Relaxed structures: Fm-3m SrO(100) on Fm-3m KF(100)

1 cell of SrO(100) on 1 of KF(100), with [01-1] along [011]; the film is strained by +2.5% and +2.5% in the plane and −1.0% along its normal. The learned potential PET-MAD placed the film on the substrate, for up to three pairs of terminations. DFT then relaxed up to 6 Å on each side of the interface, with the rest of the substrate held and the rest of the film rigid, and the same atoms of each slab alone.

The interface (7 F, 7 K, 7 O and 7 Sr atoms), relaxed in r2SCAN+rVV10:
28
Lattice="3.7311 0 0 0 3.7311 0 0 0 48" pbc="T T F"
K 0 0 7.131
F 1.865 1.864 7.153
F 0.004 0.005 9.765
K 1.875 1.873 9.777
K 0 0 12.421
F 1.866 1.866 12.421
F 0 0 15.059
K 1.866 1.866 15.059
K 0 0 17.698
F 1.866 1.866 17.698
F 3.727 3.725 20.324
K 1.861 1.859 20.352
F 1.872 1.856 23.038
K 0.007 3.721 22.981
Sr 1.873 1.855 25.625
O 0.008 3.72 25.648
O 1.874 1.854 28.132
Sr 0.008 3.72 28.149
Sr 1.874 1.854 30.686
O 0.009 3.72 30.686
O 1.874 1.854 33.234
Sr 0.009 3.72 33.234
Sr 1.874 1.854 35.782
O 0.009 3.72 35.782
O 1.87 1.854 38.336
Sr 0.01 3.722 38.332
Sr 1.873 1.854 40.842
O 0.006 3.713 40.784

The strained slab of Fm-3m SrO(100) alone (7 O and 7 Sr atoms), relaxed in r2SCAN+rVV10:
14
Lattice="3.7311 0 0 0 3.7311 0 0 0 28.8" pbc="T T F"
Sr 1.882 1.851 6.803
O 0.016 3.713 6.854
O 1.882 1.851 9.287
Sr 0.016 3.716 9.312
Sr 1.883 1.851 11.853
O 0.017 3.716 11.853
O 1.883 1.851 14.4
Sr 0.017 3.716 14.4
Sr 1.883 1.851 16.948
O 0.017 3.716 16.948
O 1.879 1.851 19.502
Sr 0.019 3.719 19.498
Sr 1.881 1.851 22.009
O 0.015 3.71 21.951
